Relaxed surfaces of MgPtO4H2 (P21/c)

Miller indices refer to the conventional cell with roughly a = 5.9 Å, b = 4.4 Å, c = 5.8 Å, beta = 116.4°. A slab's termination, or an adsorbate's site, needn't be the most stable one. Unless it was free, the lattice is the bulk crystal's, which may come from another functional.

A (110) slab (16 H, 8 Mg, 32 O and 8 Pt atoms), relaxed in r2SCAN with the first 24 atoms held:
64
Lattice="5.7859 0 0 -2.6305 6.8632 0 0 0 27.1216" pbc="T T F"
O 3.346 3.354 11.038
O 0.453 3.249 11.164
H 1.178 2.132 11.848
H -0.391 5.606 11.883
O 1.664 1.343 12.29
O 4.557 1.313 12.326
Pt -1.053 3.316 12.533
Mg -2.368 6.747 12.533
O -0.877 5.319 12.74
O 2.016 5.289 12.777
H 4.071 1.026 13.184
H 2.502 4.5 13.219
O 3.227 3.382 13.903
O 0.334 3.278 14.029
Pt 1.84 1.92 14.219
Mg 0.525 5.352 14.219
O 3.346 0.562 14.409
O 0.453 0.458 14.535
H -1.452 6.203 15.219
H -0.391 2.814 15.254
O -0.966 5.414 15.661
O 1.927 5.384 15.697
Pt 4.733 0.524 15.905
Mg 3.418 3.956 15.905
O 3.182 2.085 7.115
O 0.076 1.95 7.181
H 2.313 1.687 7.305
Pt 4.561 0.645 7.598
Mg 3.221 3.998 7.689
O 3.32 6.076 7.718
O 0.476 6.118 7.82
H 1.152 4.929 8.459
O 1.646 4.143 8.906
O -1.121 4.072 8.974
Mg 0.341 2.58 9.109
Pt -0.996 6.133 9.139
O 1.734 1.208 9.411
O 4.687 1.17 9.458
H 4.187 3.804 9.828
H 5.31 0.123 10.051
O 3.216 6.171 10.526
O 0.342 6.067 10.675
Mg 3.14 1.291 10.779
Pt 1.82 4.7 10.851
O -0.895 2.519 16.1
O 1.985 2.541 16.165
H 1.397 5.099 16.487
H 2.471 1.761 16.6
O 3.23 0.608 17.25
O 0.359 0.51 17.362
Mg 0.432 2.531 17.635
Pt -0.788 6.02 17.597
O 0.536 4.575 17.892
O 3.795 4.507 18.019
H 5.435 0.073 18.619
O 1.983 2.578 19.075
Pt 2.134 4.652 19.06
Mg 3.503 1.144 19.179
O -0.763 2.373 19.286
H -1.071 3.287 19.306
O 2.315 6.566 19.424
O -0.563 6.588 19.518
H 1.258 2.416 19.708
H -1.46 6.665 19.88

A (021) slab (24 H, 12 Mg, 48 O and 12 Pt atoms), relaxed in r2SCAN with the first 38 atoms held:
96
Lattice="5.9045 0 0 -0.7493 11.2467 0 0 0 27.4693" pbc="T T F"
O -0.165 7.05 11.471
O 2.82 7.06 11.581
H 1.827 10.405 11.577
H 2.039 4.595 11.655
Mg 0 3.407 11.911
Pt -0.375 9.03 11.911
H 3.865 2.219 12.166
H 3.328 7.656 12.245
O 2.335 11.001 12.241
O -0.585 11.011 12.351
O 1.531 4.656 12.546
O 4.451 4.727 12.63
Pt 1.663 1.021 12.919
Mg 1.289 6.645 12.919
O 4.031 8.562 13.208
O 1.047 8.633 13.292
O 3.162 2.278 13.487
O 0.242 2.289 13.597
H 5.154 5.633 13.593
H 4.617 11.07 13.671
Pt 2.952 4.259 13.927
Mg 2.578 9.882 13.927
H 0.538 8.694 14.182
H 0.75 2.884 14.261
O -0.242 6.229 14.257
O 2.742 6.24 14.367
O 4.109 11.131 14.562
O 1.124 11.203 14.646
Mg 4.616 1.873 14.935
Pt 4.241 7.496 14.935
O 1.453 3.79 15.224
O 4.374 3.862 15.308
O -0.165 8.753 15.503
H 2.576 0.862 15.609
O 2.82 8.764 15.613
H 2.039 6.299 15.687
Mg 0 5.111 15.943
Pt -0.375 10.734 15.943
O 1.26 0.306 7.278
O 0.521 5.762 7.338
H 2.231 2.922 7.622
H 2.842 9.777 7.66
Mg 0.064 1.672 8.046
Pt -0.217 7.221 8.168
O 2.2 9.279 8.178
O 1.635 2.976 8.384
O 4.441 2.872 8.541
O -0.593 9.202 8.464
Pt 0.829 10.552 8.887
Mg 1.294 4.931 9.033
H 4.889 3.617 9.059
O 4.055 6.914 9.206
O 3.102 0.516 9.453
O 1.226 6.884 9.484
H 4.621 9.351 9.618
O 0.207 0.578 9.659
Pt 2.977 2.481 9.893
Mg 2.623 8.246 9.891
O -0.25 4.508 10.198
H 0.739 1.155 10.325
O 2.808 4.491 10.293
H 0.635 6.97 10.384
O 4.108 9.434 10.554
O 1.132 9.488 10.634
Mg 4.575 0.135 10.893
Pt 4.261 5.776 10.875
O 1.465 2.096 11.196
O 4.36 2.115 11.278
H 3.847 3.914 16.17
H 3.293 9.384 16.199
O 3.085 1.445 16.282
O 0.191 1.466 16.316
O 1.516 6.368 16.58
O 4.457 6.381 16.572
Pt 1.652 2.661 16.949
Mg 1.133 8.287 17.08
O 1.059 10.321 17.275
O 3.101 3.934 17.514
O 4.245 10.531 17.481
H 5.066 7.228 17.603
O 0.267 3.987 17.711
Pt 2.867 5.874 18.028
H 0.676 10.522 18.144
Mg 3.453 0.606 18.188
H 0.85 4.582 18.225
O -0.462 7.899 18.269
O 1.809 1.708 18.601
Pt 3.85 9.039 18.636
Mg 4.537 3.52 18.818
O 2.574 7.619 18.776
H 5.707 1.47 19.089
O 4.765 1.688 19.187
O 2.398 10.26 19.38
O 4.16 5.34 19.494
H 4.758 6.086 19.627
H 2.584 10.35 20.318

A (120) slab (24 H, 12 Mg, 48 O and 12 Pt atoms), relaxed in r2SCAN with the first 42 atoms held:
96
Lattice="5.7859 0 0 0.525 11.4427 0 0 0 28.0554" pbc="T T F"
Pt 1.578 0.768 11.511
Pt 1.84 6.489 11.511
H 5.133 2.101 11.817
O 1.927 10.235 11.903
O 4.82 10.253 11.859
O 3.346 5.247 12.092
O 0.453 5.185 12.244
H 5.395 7.649 12.236
Mg 3.155 3.21 12.522
Mg 3.418 8.931 12.522
O 0.072 1.235 12.8
H 1.441 10.213 12.807
O 2.964 1.172 12.951
O 4.909 7.627 13.141
H 1.178 4.318 13.226
O 2.016 7.609 13.184
Pt 4.733 5.652 13.533
Pt 4.996 11.373 13.533
H 2.502 6.985 13.839
O 1.664 3.695 13.881
O 4.557 3.677 13.925
O 0.716 10.132 14.115
H 2.24 1.09 14.259
O 3.609 10.069 14.266
Mg 0.262 2.373 14.544
Mg 0.525 8.094 14.544
H 4.071 3.655 14.829
O 3.227 6.119 14.822
O 0.334 6.056 14.973
O 1.753 1.068 15.163
O 4.646 1.051 15.206
H 4.334 9.203 15.248
Pt 1.84 4.815 15.555
Pt 2.103 10.536 15.555
H 5.133 0.427 15.861
O 1.927 8.561 15.947
O 4.82 8.579 15.903
O 3.346 3.573 16.137
O 0.453 3.51 16.288
H 5.395 5.975 16.281
Mg 3.155 1.535 16.566
Mg 3.418 7.257 16.566
H 4.047 1.021 7.147
O 4.363 6.348 7.821
O 4.2 0.421 7.882
H 5.56 9.178 8.251
Mg 4.103 4.375 8.402
O 5.583 3.034 8.694
Mg 3.429 10.554 8.706
O 3.008 2.764 8.766
O 1.823 9.486 8.807
H 2.142 8.578 8.867
O 4.846 9.127 8.908
H 1.303 5.956 9.173
Pt 4.491 1.617 9.514
H 2.368 2.763 9.524
Pt 4.677 7.114 9.486
O 1.747 5.385 9.816
O 0.191 0.394 10.103
O 4.648 5.241 10.052
O 3.08 0.3 10.263
Mg 0.598 9.743 10.415
Mg 0.399 3.933 10.477
O 3.279 7.767 10.821
H 4.082 5.226 10.92
O 6.092 7.734 10.932
O 1.779 2.707 11.144
O 4.67 2.735 11.174
H 4.33 10.888 11.223
H 1.385 8.548 16.759
O 0.603 11.006 16.872
O 3.553 10.957 16.92
H 1.103 2.551 17.133
O 1.992 5.982 17.207
O 4.873 5.964 17.167
Pt 4.675 4.013 17.596
Pt 4.989 9.716 17.599
O 1.596 1.891 17.796
H 2.479 5.351 17.901
O 4.527 2.037 18.103
H 2.807 10.835 18.223
O 3.82 8.338 18.449
Mg 0.499 6.421 18.526
O 0.403 8.42 18.521
Mg 0.34 0.553 18.723
O 3.103 4.471 18.813
H 3.995 2.064 18.913
O 0.253 4.531 19.005
O 2.359 10.69 19.113
Pt 2.149 8.734 19.282
O 5.147 10.813 19.265
Pt 1.588 3.156 19.382
H 4.243 10.921 19.604
H 2.673 6.28 19.835
O 1.875 6.826 19.876
O 0.991 1.717 20.289

A (30-2) slab (24 H, 12 Mg, 48 O and 12 Pt atoms), relaxed in r2SCAN:
96
Lattice="4.3771 0 0 0 16.0657 0 0 0 26.1753" pbc="T T F"
O 3.165 12.539 7.161
H 4.094 12.417 7.449
O 1.015 9.355 7.647
Pt 2.083 10.892 7.666
H 1.124 3.676 7.754
O 3.467 7.513 8.03
O 3.25 15.595 8.067
O 1.28 4.402 8.36
H 2.566 7.441 8.439
O 1.048 12.317 8.439
Mg 2.305 13.888 8.386
H 4.16 15.5 8.426
Mg 0.089 5.875 8.534
O 3.341 2.33 9.025
O 3.323 10.406 9.113
Pt 0.078 8.743 9.265
Pt 2.274 0.694 9.411
H 4.239 2.2 9.441
O 1.287 7.154 9.484
O 1.075 15.136 9.513
H 2.019 10.122 9.957
Mg 2.185 3.671 10.075
O 3.362 5.36 10.078
O 3.319 13.391 10.063
Mg 0.094 11.746 10.205
O 1.149 1.981 10.4
O 1.159 10.013 10.458
H 2.477 13.241 10.638
H 4.195 5.179 10.663
O 3.269 0.168 11.017
O 3.424 8.243 10.967
Pt 2.249 6.605 11.19
Pt 0.064 14.614 11.194
O 1.07 4.954 11.388
O 1.245 12.981 11.414
H 0.286 7.997 11.764
O 3.33 3.228 11.9
O 3.368 11.223 11.924
H 1.984 15.996 11.859
Mg 0.107 1.559 12.046
Mg 2.258 9.529 12.159
O 1.131 7.845 12.328
H 2.488 3.071 12.442
O 1.141 15.854 12.383
H 4.21 11.07 12.485
O 3.256 6.083 12.869
O 3.421 14.096 12.884
Pt 0.063 4.432 13.074
Pt 2.251 12.451 13.101
O 1.233 2.787 13.292
O 1.068 10.8 13.306
H 2.022 5.813 13.69
H 0.299 13.813 13.733
O 3.329 1.03 13.792
O 3.319 9.039 13.847
Mg 0.07 7.355 14.016
Mg 2.295 15.325 14.129
H 4.173 0.888 14.316
O 1.18 5.661 14.251
O 1.141 13.656 14.275
H 2.474 8.887 14.412
O 3.433 3.903 14.761
O 3.258 11.93 14.787
Pt 2.252 2.269 14.982
Pt 0.061 10.278 14.985
O 1.08 0.65 15.158
O 1.236 8.641 15.209
H 0.289 3.642 15.538
H 2.006 11.704 15.513
O 3.347 6.871 15.718
O 3.337 14.903 15.775
Mg 2.283 5.138 15.97
O 1.131 3.493 16.112
O 1.173 11.523 16.097
Mg 4.374 13.213 16.101
H 4.207 6.762 16.218
O 3.264 1.748 16.662
O 3.476 9.729 16.691
H 2.051 14.684 16.735
Pt 0.086 0.123 16.764
Pt 2.266 8.141 16.91
O 1.134 6.478 17.063
O 1.152 14.554 17.15
Mg 2.278 11.009 17.642
H 1.971 1.383 17.749
O 3.236 4.567 17.736
H 0.377 9.443 17.736
Mg 0.116 2.996 17.789
O 3.469 12.481 17.816
O 1.061 1.289 18.108
O 1.279 9.37 18.145
H 3.313 13.208 18.421
Pt 4.272 5.992 18.51
O 3.204 7.529 18.528
H 1.906 4.467 18.726
O 0.976 4.344 19.014

A (121) slab (24 H, 12 Mg, 48 O and 12 Pt atoms), relaxed in r2SCAN with the first 40 atoms held:
96
Lattice="7.5538 0 0 0.1836 9.9371 0 0 0 25.8097" pbc="T T F"
O 3.271 4.168 10.749
O 3.292 9.127 10.727
O 7.037 0.622 10.839
Pt 5.165 4.875 10.783
O 7.058 5.582 10.818
Mg 5.256 9.843 10.783
H 5.308 7.479 10.994
H 7.522 4.988 11.516
O 5.733 3.097 11.598
Pt 0.087 2.379 11.675
O 2.09 6.64 11.679
Mg 0.179 7.347 11.675
O 5.822 8.055 11.671
O 1.995 1.661 11.752
H 0.39 9.706 11.834
H 2.604 7.215 12.356
O 0.692 4.135 12.511
O 0.854 9.113 12.532
O 4.457 0.59 12.601
Mg 2.656 4.851 12.567
O 4.62 5.568 12.623
Pt 2.748 9.82 12.567
H 2.708 2.488 12.777
H 5.105 9.933 13.299
O 3.316 8.042 13.381
O 7.043 1.648 13.462
Mg 5.132 2.355 13.459
O 3.222 3.063 13.455
O 7.132 6.606 13.536
Pt 5.224 7.324 13.459
H 5.343 4.714 13.618
H 7.557 2.223 14.14
O 5.808 4.121 14.316
O 5.829 9.08 14.294
O 2.019 0.576 14.406
Pt 0.147 4.828 14.35
O 2.04 5.535 14.385
Mg 0.239 9.796 14.35
H 0.291 7.433 14.561
H 2.504 4.941 15.083
O 0.845 9.189 7.298
O 4.386 0.682 7.366
H 7.578 7.041 7.443
H 2.885 7.234 7.523
Mg 2.741 9.817 7.471
O 6.938 6.37 7.724
H 4.982 0.028 7.852
O 3.358 3.087 8.042
O 3.383 7.911 8.01
O 6.918 1.621 8.285
Pt 5.061 2.375 8.294
Mg 5.434 7.363 8.382
O 5.741 4.107 8.995
Mg 0.099 5.035 8.99
O 2.031 5.703 9.007
O 5.924 9.128 8.964
Pt 0.223 9.868 8.989
O 1.925 0.705 9.118
H 0.195 2.56 9.211
H 2.583 5.033 9.51
H 2.368 0.117 9.831
Mg 2.62 2.503 9.891
O 0.676 3.15 9.87
Pt 2.669 7.374 9.913
O 0.822 8.168 9.87
O 4.515 1.708 10.025
O 4.572 6.606 9.99
H 5.195 2.45 10.87
O 0.718 3.046 15.139
O 0.845 8.074 15.122
Pt 2.606 2.282 15.239
O 4.563 6.549 15.192
Mg 2.646 7.397 15.172
O 4.475 1.523 15.32
H 2.876 9.64 15.681
H 4.98 7.066 15.911
Pt 5.24 9.676 16.115
O 6.973 0.502 16.246
O 7.112 5.396 16.199
O 3.413 8.98 16.194
O 3.277 3.874 16.253
Mg 5.197 4.656 16.276
H 7.67 9.757 16.709
H 5.193 2.403 16.81
Mg 0.057 2.427 16.941
O 1.913 1.516 16.968
O 5.806 3.031 17.217
Pt 7.318 7.021 17.228
O 5.764 8.094 17.193
O 4.201 5.771 17.633
H 2.529 1.769 17.664
Pt 2.399 4.887 17.679
O 1.495 6.552 17.811
H 4.215 6.679 17.95
O 0.784 3.81 18.166
H 7.616 4.434 18.325

A (211) slab (24 H, 12 Mg, 48 O and 12 Pt atoms), relaxed in r2SCAN with the first 38 atoms held:
96
Lattice="7.2551 0 0 3.1838 10.0679 0 0 0 25.5104" pbc="T T F"
O 7.244 8.246 10.74
O 5.601 3.156 10.826
Mg 2.516 1.155 10.922
Mg 6.144 1.155 10.922
O 9.871 9.223 11.019
O 8.228 4.132 11.105
H 4.704 3.004 11.302
H 8.058 2.696 11.492
O 0.681 1.702 11.722
O 2.198 6.65 11.725
Pt 2.788 4.704 11.839
Pt 6.415 4.704 11.839
O 3.378 2.758 11.953
O 4.895 7.705 11.955
H 4.773 6.712 12.185
H 8.127 6.404 12.375
O 4.603 5.276 12.573
O 2.96 0.185 12.658
Mg 3.059 8.252 12.755
Mg 6.687 8.252 12.755
O 5.587 1.161 12.938
O 7.23 6.252 12.852
H 2.063 0.033 13.135
H 8.601 9.793 13.325
O 6.812 3.679 13.557
O 8.479 8.8 13.555
Pt 3.775 1.733 13.672
Pt 7.402 1.733 13.672
O 2.254 4.734 13.788
O 3.921 9.855 13.786
H 2.132 3.741 14.018
H 5.486 3.433 14.208
O 1.963 2.305 14.405
O 3.503 7.282 14.491
Mg 4.046 5.282 14.588
Mg 7.674 5.282 14.588
O 4.589 3.281 14.685
O 6.13 8.258 14.771
O 3.942 9.021 7.055
H 3.059 8.792 7.41
H 4.824 7.779 7.583
O 6.452 9.888 7.628
Mg 7.236 7.944 7.706
H 6.929 2.905 7.99
O 5.541 7.204 8.003
O 4.374 2.466 8.133
Pt 1.4 0.415 8.241
O 6.982 3.859 8.155
Pt 4.991 0.581 8.321
O 8.84 8.757 8.32
H 3.424 2.359 8.486
O 8.195 6.27 8.85
O 6.841 1.176 8.861
Mg 1.402 3.955 9.145
Mg 5.235 4.045 9.06
O 2.078 2.065 9.188
H 7.366 5.994 9.341
O 3.54 7.037 9.314
H 3.377 5.6 9.606
O 3.271 4.609 9.829
O 4.86 9.554 9.933
Pt 5.316 7.579 9.981
Pt 9.088 7.665 10.01
O 5.97 5.687 10.127
O 4.405 0.544 10.172
H 7.328 9.277 10.468
H 3.501 9.378 10.558
H 2.614 7.161 14.942
H 5.971 6.943 15.077
O 5.828 5.895 15.279
O 4.239 0.744 15.355
Pt 7.903 8.887 15.496
O 8.483 6.907 15.62
Pt 4.321 8.84 15.566
O 6.906 1.809 15.673
H 6.814 0.85 15.916
O 8.271 4.305 16.258
O 9.726 9.336 16.348
Mg 1.639 2.36 16.352
Mg 4.985 2.413 16.413
O 1.711 0.341 16.658
O 3.641 5.246 16.657
H 2.621 0.183 16.958
H 6.915 3.964 17.054
Pt 9.086 5.833 17.219
Pt 5.521 5.866 17.213
O 4.943 7.802 17.234
O 3.299 2.46 17.434
O 5.967 3.915 17.381
O 7.23 9.105 17.397
H 6.415 8.52 17.481
H 3.366 3.292 17.911
O 7.27 6.329 17.965
Mg 8.952 8.583 18.005
H 3.639 7.348 18.151
O 2.749 7.126 18.552

A (112) slab (24 H, 12 Mg, 48 O and 12 Pt atoms), relaxed in r2SCAN with the first 37 atoms held:
96
Lattice="7.35 0 0 -3.1427 10.0118 0 0 0 25.8331" pbc="T T F"
O 2.941 5.586 10.799
H 2.768 7.034 11.137
H -1.038 6.846 11.26
O 4.217 3.05 11.415
O 2.674 8.023 11.396
Pt 1.134 5.034 11.559
Mg 4.809 5.034 11.559
O -0.405 2.044 11.722
O -1.949 7.017 11.703
H 3.306 3.221 11.858
H -0.499 3.033 11.981
O -0.673 4.481 12.319
O -2.342 9.6 12.387
Pt 1.402 1.532 12.469
Mg 5.077 1.532 12.469
O 2.003 3.477 12.55
O 0.335 8.595 12.618
H 3.304 0.031 12.956
H 3.706 9.856 13.079
O 3.21 1.021 13.215
O 1.61 6.059 13.235
Pt -1.472 8.043 13.378
Mg 2.203 8.043 13.378
O 5.937 0.015 13.522
O 4.338 5.053 13.541
H 0.7 6.23 13.677
H 4.244 6.042 13.8
O 4.071 7.49 14.139
O 5.544 2.597 14.207
Pt -1.204 4.541 14.288
Mg 2.471 4.541 14.288
O 0.871 1.592 14.437
O -0.603 6.486 14.369
H 0.697 3.04 14.776
H 4.242 2.853 14.899
O 0.603 4.03 15.034
O -0.996 9.068 15.054
H -1.58 7.085 7.11
O -2.387 9.446 7.09
H 2.985 1.735 7.433
O -0.714 7.147 7.518
Mg -0.447 9.065 7.925
O 3.237 1.034 8.046
O 1.649 5.91 8.046
H 1.597 6.898 8.098
Pt 3.464 8.993 8.05
O 1.491 8.544 8.695
O 2.874 3.574 8.753
Mg -0.299 5.742 8.842
Pt 3.398 5.488 8.912
O 5.532 2.582 9.007
O 4.042 7.381 8.981
H 5.458 3.587 9.151
H 1.52 3.86 9.395
O 5.269 5.074 9.559
O 6.79 0.083 9.655
Pt 3.718 2.063 9.717
Mg -0.018 2.046 9.766
O 0.616 4.04 9.842
O -0.922 9.07 9.899
H 2.115 0.045 10.15
H 5.562 0.318 10.177
O 1.892 1.502 10.474
O 0.279 6.611 10.588
Pt 0.882 8.526 10.632
O 4.627 0.468 10.702
Mg 4.564 8.553 10.657
Pt 6.417 1.056 15.194
Mg 2.666 1.011 15.275
O 3.309 3.027 15.293
O 1.675 7.982 15.336
H -1.917 9.209 15.474
H 1.615 8.944 15.57
O 4.606 0.58 15.901
Pt 3.531 7.463 16.04
O 2.933 5.576 16.065
O 4.106 9.442 16.097
O 5.636 4.529 16.255
Mg -0.135 7.505 16.406
H 5.389 6.106 16.832
O -0.438 2.056 16.917
Pt 3.839 3.953 16.938
O -2.123 7.079 16.94
Mg 0.257 4.076 16.992
O 2.274 0.885 17.272
H 5.948 2.261 17.353
O 0.272 5.914 17.521
Mg 0.409 0.407 17.716
H 2.124 2.486 17.723
O 2.056 3.479 17.743
Pt 4.159 0.456 17.819
O 4.682 2.468 17.894
O 0.593 8.653 17.975
H 0.895 6.215 18.184
O 2.869 9.987 18.628
H 2.675 9.074 18.882

A (130) slab (32 H, 16 Mg, 64 O and 16 Pt atoms), relaxed in r2SCAN with the first 58 atoms held:
128
Lattice="5.7859 0 0 -2.1055 16.4516 0 0 0 27.3027" pbc="T T F"
O 0.597 13.361 11.335
H 3.809 0.022 11.379
H -0.391 8.301 11.394
Pt 1.578 1.383 11.52
O 3.346 5.901 11.546
Mg 3.418 9.609 11.52
O 3.489 13.318 11.493
H 1.441 10.917 11.645
H 5.133 2.744 11.66
O 0.453 5.857 11.704
O 2.189 15.935 12.106
Mg 3.155 3.931 12.223
Pt -0.79 12.157 12.223
O -0.703 15.923 12.151
O -0.877 8.391 12.294
O 2.016 8.378 12.339
O 0.072 2.005 12.742
H 1.178 5.118 12.786
H 2.765 13.397 12.801
O 2.964 1.962 12.899
Pt 4.733 6.479 12.926
Mg 0.787 14.705 12.926
O 0.716 10.996 12.953
H 2.502 7.84 13.066
O 3.609 10.953 13.11
H -1.19 16.012 13.051
O 1.664 4.579 13.513
Pt 4.471 0.801 13.629
O 4.557 4.567 13.558
Mg 0.525 9.027 13.629
O -0.614 13.474 13.746
O 2.278 13.487 13.701
O 3.227 7.101 14.148
H 2.24 2.041 14.207
H 4.334 10.214 14.192
Mg 0.262 3.349 14.332
O 0.334 7.057 14.306
Pt 2.103 11.575 14.332
O -1.914 16.092 14.359
H 4.071 4.656 14.458
H -0.128 12.936 14.473
O 0.978 16.048 14.517
O -0.966 9.675 14.919
Pt 1.84 5.897 15.036
O 1.927 9.663 14.964
Mg 3.68 14.122 15.036
O 1.753 2.131 15.107
O 4.646 2.118 15.152
H -0.391 7.137 15.613
O 0.597 12.197 15.554
H 1.703 15.309 15.599
Pt 1.578 0.219 15.739
Mg 3.418 8.444 15.739
O 3.489 12.153 15.712
O 3.346 4.736 15.766
H 5.133 1.58 15.879
O 0.453 4.692 15.923
H 1.441 9.752 15.864
H -0.875 9.334 7.012
H 4.101 1.103 7.139
O 4.426 6.466 7.166
O 4.198 0.6 7.952
Mg 4.128 4.579 7.975
O -0.731 9.296 7.959
O -0.188 3.276 8.441
O 3.019 3.034 8.546
H 1.35 6.264 8.544
O 1.276 11.87 8.538
Pt 4.715 7.425 8.733
H 2.905 14.531 8.68
Mg 0.746 15.903 8.912
H -0.567 13.915 9.119
O -0.855 14.835 9.106
H 2.379 3.131 9.297
O 1.757 5.766 9.266
Mg 0.529 10.101 9.3
O 2.192 14.541 9.343
Pt 4.496 1.983 9.431
O 4.64 5.623 9.519
O 3.297 8.258 9.961
H 4.209 11.424 10.031
Mg 0.401 4.403 10.1
O 0.323 8.232 10.096
Pt 1.989 12.619 10.075
O 0.197 0.838 10.165
O 3.08 0.768 10.34
H 4.08 5.712 10.375
O -0.978 10.912 10.605
O 1.881 10.747 10.743
Mg 3.762 15.259 10.741
Pt 1.862 7.073 10.801
O 1.78 3.263 10.916
O 4.673 3.293 10.942
O 2.138 14.718 16.311
Mg 3.191 2.75 16.4
O -0.905 7.214 16.507
O 2.011 7.24 16.545
Pt -0.797 11.007 16.455
O -0.712 14.775 16.483
H 1.089 3.878 16.788
O 0.05 0.833 16.949
H 2.786 12.219 16.998
O 2.983 0.851 17.061
Pt 4.684 5.328 17.173
H -1.303 14.932 17.241
H 2.486 6.695 17.301
Mg 0.866 13.477 17.35
O 0.49 9.796 17.378
O 1.582 3.253 17.528
O 3.817 9.749 17.471
Mg 0.518 7.821 17.794
Pt 2.237 16.037 17.831
O 4.533 3.416 17.898
O 2.348 12.19 17.909
O -0.608 12.273 17.988
O 3.107 5.909 18.337
Pt 2.154 10.275 18.301
H -1.505 12.449 18.318
Mg 0.286 2.026 18.527
O 0.303 5.968 18.503
H 3.979 3.495 18.691
O 1.45 14.732 18.862
Pt 1.642 4.598 18.994
O 1.856 8.439 19.098
H 2.655 7.901 19.165
O 4.667 0.879 19.361
O 1.183 3.145 19.991
H 4.449 0.456 20.195

A (211) slab (24 H, 12 Mg, 48 O and 12 Pt atoms), relaxed in r2SCAN with the first 37 atoms held:
96
Lattice="7.2551 0 0 3.1838 10.0679 0 0 0 25.9344" pbc="T T F"
O 2.254 4.734 10.826
O 3.921 9.855 10.823
H 2.132 3.741 11.056
H 5.486 3.433 11.246
O 1.963 2.305 11.443
O 3.503 7.282 11.529
Mg 4.046 5.282 11.626
Mg 7.674 5.282 11.626
O 4.589 3.281 11.722
O 6.13 8.258 11.808
H 2.606 7.13 12.006
H 5.96 6.822 12.196
O 4.171 0.708 12.428
O 5.839 5.829 12.426
Pt 4.318 8.83 12.542
Pt 7.945 8.83 12.542
O 6.868 1.764 12.658
O 8.536 6.884 12.656
H 6.747 0.77 12.889
H 2.845 0.462 13.079
O 9.761 9.402 13.276
O 8.117 4.311 13.362
Mg 1.405 2.311 13.459
Mg 5.033 2.311 13.459
O 1.948 0.31 13.555
O 3.489 5.288 13.641
H 7.221 4.159 13.838
H 3.319 3.851 14.028
O 3.198 2.858 14.259
O 4.714 7.805 14.261
Pt 5.304 5.859 14.375
Pt 8.932 5.859 14.375
O 5.895 3.913 14.489
O 7.411 8.861 14.491
H 7.29 7.867 14.721
H 3.388 7.559 14.912
O 7.12 6.431 15.109
H 4.112 0.007 6.495
O 4.061 0.782 7.057
H 9.603 8.687 7.326
O 5.641 3.146 7.767
Mg 5.863 1.105 7.999
O 9.68 9.338 8.025
H 4.708 3.083 8.075
Mg 2.503 1.098 8.152
O 8.221 4.106 8.212
H 8.014 2.667 8.472
O 0.624 1.66 8.691
O 2.251 6.55 8.747
H 4.88 6.999 8.695
O 4.969 7.951 8.842
Pt 2.73 4.637 8.942
O 3.309 2.707 8.998
Pt 6.41 4.589 8.951
H 8.561 6.5 9.088
O 4.586 5.223 9.556
Mg 3.127 8.246 9.597
O 2.985 0.127 9.783
O 7.186 6.176 9.892
Mg 6.609 8.086 9.873
O 5.573 1.157 9.997
H 8.572 9.687 10.329
H 5.266 10.035 10.254
O 6.844 3.652 10.624
O 8.463 8.723 10.58
Pt 3.777 1.715 10.727
Pt 7.4 1.704 10.691
O 5.495 1.349 15.168
Mg 5.549 9.33 15.324
Mg 9.196 9.396 15.302
O 2.478 7.414 15.356
O 0.828 2.355 15.523
H 4.603 1.192 15.603
H 0.77 1.346 15.748
O 3.732 9.961 16.029
O 2.18 4.878 16.092
O 3.223 1.012 16.248
Pt 2.715 2.961 16.221
Pt 6.215 2.903 16.281
O 4.827 5.962 16.381
H 4.702 4.997 16.635
O 4.434 3.459 16.981
Mg 6.835 6.406 17.088
Mg 2.879 6.551 17.122
O 6.159 8.373 17.07
O 8.629 9.519 17.315
O 6.861 4.421 17.386
Pt 0.021 0.03 17.893
O 6.698 1.879 17.91
H 4.639 8.145 17.891
Pt 6.75 10.04 17.872
H 7.374 4.011 18.092
O 3.683 8.12 18.116
O 8.459 6.59 18.154
O 1.814 0.426 18.581
H 8.523 7.4 18.666
